Relaxed structures: P4mm PbTiO3(100) on Pnma CaZrO3(010)

2 cells of PbTiO3(100) on 1 of CaZrO3(010), with [01-1] along [001]; the film is strained by +3.4% and −3.5% in the plane and +0.1% along its normal. The learned potential PET-MAD placed the film on the substrate, for up to three pairs of terminations. DFT then relaxed up to 6 Å on each side of the interface, with the rest of the substrate held and the rest of the film rigid, and the same atoms of each slab alone.

The interface (10 Ca, 60 O, 10 Pb, 10 Ti and 10 Zr atoms), relaxed in r2SCAN+rVV10:
100
Lattice="5.572 0 0 0 5.7655 0 0 0 51.2" pbc="T T F"
O 3.847 1.101 6.789
O 4.512 3.982 6.787
Zr 5.446 0.007 7.212
Zr 2.91 2.891 7.212
O 1.19 1.575 7.568
O 1.596 4.459 7.568
Ca 2.647 0.253 9.008
Ca 0.138 3.135 9.009
O 3.409 2.646 9.124
O 4.949 5.529 9.124
O 1.104 1.714 10.648
O 1.682 4.597 10.648
Zr 2.782 2.864 11.132
Zr 0.004 5.747 11.133
O 3.882 1.151 11.576
O 4.475 4.034 11.576
O 0.597 0.239 13.121
Ca 5.497 2.581 13.121
O 2.189 3.122 13.121
Ca 2.861 5.464 13.121
O 3.882 1.151 14.667
O 4.475 4.034 14.667
Zr 0 0 15.121
Zr 2.786 2.883 15.121
O 1.096 1.732 15.575
O 1.69 4.615 15.575
Ca 2.711 0.302 17.121
O 3.383 2.644 17.121
Ca 0.075 3.185 17.121
O 4.975 5.527 17.121
O 1.096 1.732 18.666
O 1.69 4.615 18.666
Zr 0 0 19.12
Zr 2.786 2.883 19.12
O 3.882 1.151 19.575
O 4.475 4.034 19.575
O 0.614 0.247 21.113
Ca 5.485 2.583 21.137
O 2.172 3.13 21.113
Ca 2.872 5.466 21.137
O 3.886 1.162 22.678
O 4.471 4.044 22.679
Zr 2.75 2.874 23.094
Zr 0.035 5.757 23.094
O 1.034 1.791 23.537
O 1.751 4.675 23.536
O 3.257 2.652 25.114
O 5.1 5.535 25.114
Ca 2.763 0.251 25.194
Ca 0.02 3.135 25.193
O 1.242 1.429 26.696
O 1.544 4.312 26.693
Ti 5.519 0.129 26.942
Ti 2.835 3.012 26.941
O 4.051 1.197 27.136
O 4.307 4.079 27.138
O 2.655 2.688 28.91
O 0.135 5.569 28.911
Pb 2.777 0.231 28.958
Pb 5.566 3.111 28.96
Ti 0.007 0.1 30.844
O 4.172 1.27 30.794
Ti 2.756 2.984 30.845
O 4.199 4.152 30.807
O 1.41 1.289 30.908
O 1.388 4.173 30.899
Pb 2.722 0.262 32.799
O 2.819 2.671 32.8
Pb 5.508 3.145 32.799
O 0.033 5.554 32.8
Ti 5.552 0.107 34.747
O 1.428 1.263 34.749
O 4.171 1.254 34.75
Ti 2.766 2.99 34.747
O 1.385 4.136 34.75
O 4.214 4.146 34.749
Pb 2.722 0.262 36.7
O 2.819 2.671 36.701
Pb 5.508 3.145 36.7
O 0.033 5.554 36.701
Ti 5.552 0.107 38.648
O 1.428 1.263 38.65
Ti 2.766 2.99 38.648
O 4.214 4.146 38.65
O 4.171 1.254 38.651
O 1.385 4.136 38.651
Pb 2.764 0.275 40.556
O 2.798 2.662 40.581
Pb 5.55 3.158 40.556
O 0.012 5.545 40.581
Ti 5.563 0.096 42.587
O 1.446 1.25 42.566
O 4.133 1.249 42.567
Ti 2.777 2.979 42.587
O 1.347 4.131 42.567
O 4.232 4.132 42.566
Pb 2.768 0.426 44.391
O 2.796 2.673 44.429
Pb 5.554 3.309 44.391
O 0.01 5.556 44.429

The strained slab of P4mm PbTiO3(100) alone (30 O, 10 Pb and 10 Ti atoms), relaxed in r2SCAN+rVV10:
50
Lattice="5.572 0 0 0 5.7655 0 0 0 30.72" pbc="T T F"
O 1.386 1.261 6.635
O 4.182 1.262 6.63
O 1.399 4.143 6.633
O 4.175 4.145 6.631
Ti 5.568 0.087 6.759
Ti 2.787 2.97 6.759
Pb 2.777 0.17 8.421
Pb 5.57 3.053 8.421
O 2.789 2.708 8.566
O 5.571 5.59 8.566
O 1.405 1.28 10.528
O 4.177 1.284 10.517
O 1.39 4.164 10.514
O 4.19 4.165 10.531
Ti 5.559 0.119 10.553
Ti 2.775 3.002 10.553
Pb 2.721 0.264 12.463
O 2.818 2.673 12.464
Pb 5.507 3.147 12.463
O 0.032 5.556 12.464
Ti 5.551 0.109 14.411
O 1.427 1.265 14.413
O 4.17 1.256 14.414
Ti 2.765 2.992 14.411
O 1.384 4.138 14.414
O 4.213 4.148 14.413
Pb 2.721 0.264 16.364
O 2.818 2.673 16.365
Pb 5.507 3.147 16.364
O 0.032 5.556 16.365
Ti 5.551 0.109 18.312
O 1.427 1.265 18.314
O 4.17 1.256 18.315
Ti 2.765 2.992 18.312
O 1.384 4.138 18.315
O 4.213 4.148 18.314
Pb 2.763 0.277 20.22
O 2.797 2.664 20.244
Pb 5.549 3.16 20.22
O 0.011 5.547 20.244
O 1.445 1.251 22.23
O 4.132 1.251 22.231
O 1.346 4.133 22.231
O 4.231 4.134 22.23
Ti 5.562 0.098 22.251
Ti 2.776 2.981 22.251
Pb 2.768 0.428 24.055
O 2.795 2.675 24.093
Pb 5.554 3.311 24.055
O 0.009 5.558 24.093

The interface (10 Ca, 60 O, 10 Pb, 10 Ti and 10 Zr atoms), relaxed in r2SCAN+rVV10:
100
Lattice="5.572 0 0 0 5.7655 0 0 0 51.2" pbc="T T F"
O 3.321 2.58 6.858
O 5.037 5.459 6.858
Ca 2.929 0.346 7.037
Ca 5.432 3.229 7.038
O 1.045 1.763 8.378
O 1.741 4.645 8.376
Zr 0.021 0.01 8.793
Zr 2.767 2.892 8.793
O 3.823 1.065 9.217
O 4.538 3.946 9.214
O 0.596 0.247 10.836
Ca 5.514 2.579 10.841
O 2.19 3.131 10.836
Ca 2.843 5.461 10.842
O 3.882 1.151 12.366
O 4.475 4.034 12.366
Zr 0 0 12.82
Zr 2.786 2.883 12.82
O 1.096 1.732 13.274
O 1.69 4.615 13.274
Ca 2.711 0.302 14.82
O 3.383 2.644 14.82
Ca 0.075 3.185 14.82
O 4.975 5.527 14.82
O 1.096 1.732 16.365
O 1.69 4.615 16.365
Zr 0 0 16.819
Zr 2.786 2.883 16.819
O 3.882 1.151 17.273
O 4.475 4.034 17.273
O 0.597 0.239 18.819
Ca 5.497 2.581 18.819
O 2.189 3.122 18.819
Ca 2.861 5.464 18.819
O 3.882 1.15 20.364
O 4.477 4.033 20.364
Zr 0.007 0 20.807
Zr 2.78 2.883 20.807
O 1.087 1.744 21.23
O 1.7 4.627 21.229
Ca 2.711 0.304 22.808
O 3.381 2.634 22.833
Ca 0.077 3.186 22.808
O 4.979 5.517 22.834
O 1.143 1.599 24.166
O 1.646 4.482 24.166
Zr 0.022 0.071 24.771
Zr 2.766 2.954 24.769
O 3.623 0.897 25.115
O 4.739 3.779 25.116
O 1.628 2.68 26.619
O 1.171 5.562 26.616
Ti 2.881 0.567 26.909
Ti 5.484 3.449 26.908
O 4.343 2.122 27.212
O 4.03 5.008 27.213
O 2.596 0.904 28.822
O 0.205 3.785 28.823
Pb 0.05 0.477 28.858
Pb 2.736 3.359 28.859
O 4.198 2.286 30.724
O 4.189 5.172 30.739
Ti 2.773 0.589 30.784
O 1.416 2.295 30.849
Ti 0.004 3.473 30.783
O 1.396 5.177 30.839
Pb 5.515 0.433 32.725
O 2.826 0.907 32.726
Pb 2.729 3.316 32.725
O 0.041 3.79 32.726
Ti 2.774 0.588 34.673
O 1.435 2.315 34.675
O 4.178 2.325 34.676
Ti 5.56 3.471 34.673
O 1.392 5.207 34.676
O 4.221 5.198 34.675
Pb 5.515 0.433 36.626
O 2.826 0.907 36.627
Pb 2.729 3.316 36.626
O 0.041 3.79 36.627
Ti 2.774 0.588 38.574
O 1.435 2.315 38.576
O 4.178 2.325 38.576
Ti 5.56 3.471 38.574
O 1.392 5.207 38.576
O 4.221 5.198 38.576
Pb 5.557 0.421 40.482
O 2.805 0.916 40.506
Pb 2.771 3.303 40.482
O 0.019 3.799 40.506
Ti 2.785 0.599 42.513
O 1.454 2.329 42.491
O 4.14 2.329 42.493
Ti 5.571 3.482 42.513
O 1.354 5.212 42.493
O 4.24 5.212 42.491
Pb 5.562 0.269 44.317
Pb 2.776 3.152 44.317
O 2.803 0.905 44.355
O 0.017 3.788 44.355

The interface (10 Ca, 60 O, 10 Pb, 10 Ti and 10 Zr atoms), relaxed in r2SCAN+rVV10:
100
Lattice="5.572 0 0 0 5.7655 0 0 0 51.2" pbc="T T F"
O 3.321 2.58 6.803
O 5.037 5.459 6.803
Ca 2.929 0.346 6.981
Ca 5.432 3.229 6.982
O 1.045 1.763 8.322
O 1.741 4.645 8.32
Zr 0.021 0.01 8.738
Zr 2.767 2.892 8.738
O 3.823 1.065 9.161
O 4.538 3.946 9.159
O 0.596 0.247 10.781
Ca 5.514 2.579 10.786
O 2.19 3.131 10.78
Ca 2.843 5.461 10.786
O 3.882 1.151 12.31
O 4.475 4.034 12.31
Zr 0 0 12.764
Zr 2.786 2.883 12.764
O 1.096 1.732 13.219
O 1.69 4.615 13.219
Ca 2.711 0.302 14.764
O 3.383 2.644 14.764
Ca 0.075 3.185 14.764
O 4.975 5.527 14.764
O 1.096 1.732 16.31
O 1.69 4.615 16.31
Zr 0 0 16.764
Zr 2.786 2.883 16.764
O 3.882 1.151 17.218
O 4.475 4.034 17.218
O 0.597 0.239 18.763
Ca 5.497 2.581 18.763
O 2.189 3.122 18.763
Ca 2.861 5.464 18.763
O 3.886 1.149 20.303
O 4.472 4.032 20.303
Zr 2.777 2.874 20.755
Zr 0.009 5.757 20.755
O 1.087 1.734 21.222
O 1.698 4.616 21.223
Ca 2.724 0.287 22.798
O 3.36 2.639 22.753
Ca 0.062 3.171 22.797
O 4.998 5.521 22.753
O 1.136 1.658 24.341
O 1.65 4.541 24.342
Zr 5.543 0.026 24.728
Zr 2.815 2.909 24.728
O 3.803 1.039 24.971
O 4.555 3.922 24.971
O 2.656 2.702 26.89
O 0.131 5.584 26.89
Pb 2.836 0.202 26.957
Pb 5.52 3.084 26.957
Ti 0.034 0.099 28.822
O 4.168 1.26 28.767
Ti 2.746 2.982 28.822
O 4.196 4.142 28.771
O 1.407 1.301 28.907
O 1.385 4.184 28.902
Pb 2.786 0.255 30.793
O 2.841 2.678 30.781
Pb 5.526 3.138 30.792
O 5.542 5.562 30.78
Ti 5.552 0.113 32.718
O 1.428 1.269 32.72
O 4.171 1.259 32.721
Ti 2.766 2.996 32.718
O 1.385 4.142 32.721
O 4.214 4.152 32.72
Pb 2.722 0.268 34.671
O 2.819 2.677 34.672
Pb 5.508 3.15 34.671
O 0.033 5.559 34.672
Ti 5.552 0.113 36.619
O 1.428 1.269 36.621
O 4.171 1.259 36.621
Ti 2.766 2.996 36.619
O 1.385 4.142 36.621
O 4.214 4.152 36.621
Pb 2.722 0.268 38.572
O 2.819 2.677 38.572
Pb 5.508 3.15 38.572
O 0.033 5.559 38.572
Ti 5.559 0.117 40.483
O 1.41 1.278 40.498
O 4.176 1.279 40.509
Ti 2.773 3 40.483
O 1.39 4.162 40.509
O 4.196 4.161 40.498
O 2.791 2.709 42.462
O 0.005 5.592 42.462
Pb 2.779 0.189 42.606
Pb 5.565 3.072 42.606
Ti 5.57 0.098 44.271
Ti 2.784 2.981 44.271
O 1.39 1.275 44.405
O 4.188 1.271 44.408
O 1.402 4.154 44.408
O 4.176 4.157 44.405

The strained slab of P4mm PbTiO3(100) alone (30 O, 10 Pb and 10 Ti atoms), relaxed in r2SCAN+rVV10:
50
Lattice="5.572 0 0 0 5.7655 0 0 0 30.72" pbc="T T F"
Pb 2.916 0.412 6.633
O 3.041 2.689 6.629
Pb 5.441 3.295 6.633
O 5.317 5.572 6.628
O 1.327 1.401 8.406
O 1.465 4.287 8.398
Ti 0.012 0.112 8.467
Ti 2.767 2.995 8.466
O 4.036 1.148 8.562
O 4.326 4.032 8.563
Pb 2.771 0.266 10.499
O 2.782 2.686 10.464
Pb 5.537 3.146 10.502
O 0.029 5.567 10.465
Ti 5.551 0.121 12.402
O 1.427 1.277 12.403
O 4.17 1.268 12.404
Ti 2.765 3.004 12.402
O 1.384 4.15 12.404
O 4.213 4.16 12.403
Pb 2.721 0.276 14.354
O 2.818 2.685 14.355
Pb 5.507 3.159 14.354
O 0.032 5.568 14.355
Ti 5.551 0.121 16.302
O 1.427 1.277 16.304
O 4.17 1.268 16.305
Ti 2.765 3.004 16.302
O 1.384 4.15 16.305
O 4.213 4.16 16.304
Pb 2.721 0.276 18.255
O 2.818 2.685 18.256
Pb 5.507 3.159 18.255
O 0.032 5.568 18.256
Ti 5.558 0.126 20.166
O 1.409 1.287 20.181
O 4.175 1.288 20.193
Ti 2.772 3.009 20.166
O 1.389 4.17 20.193
O 4.195 4.17 20.181
O 2.79 2.717 22.145
O 0.004 5.6 22.145
Pb 2.778 0.198 22.29
Pb 5.564 3.081 22.29
Ti 5.569 0.107 23.954
Ti 2.783 2.989 23.954
O 1.389 1.283 24.089
O 4.187 1.28 24.091
O 1.401 4.162 24.091
O 4.175 4.166 24.089
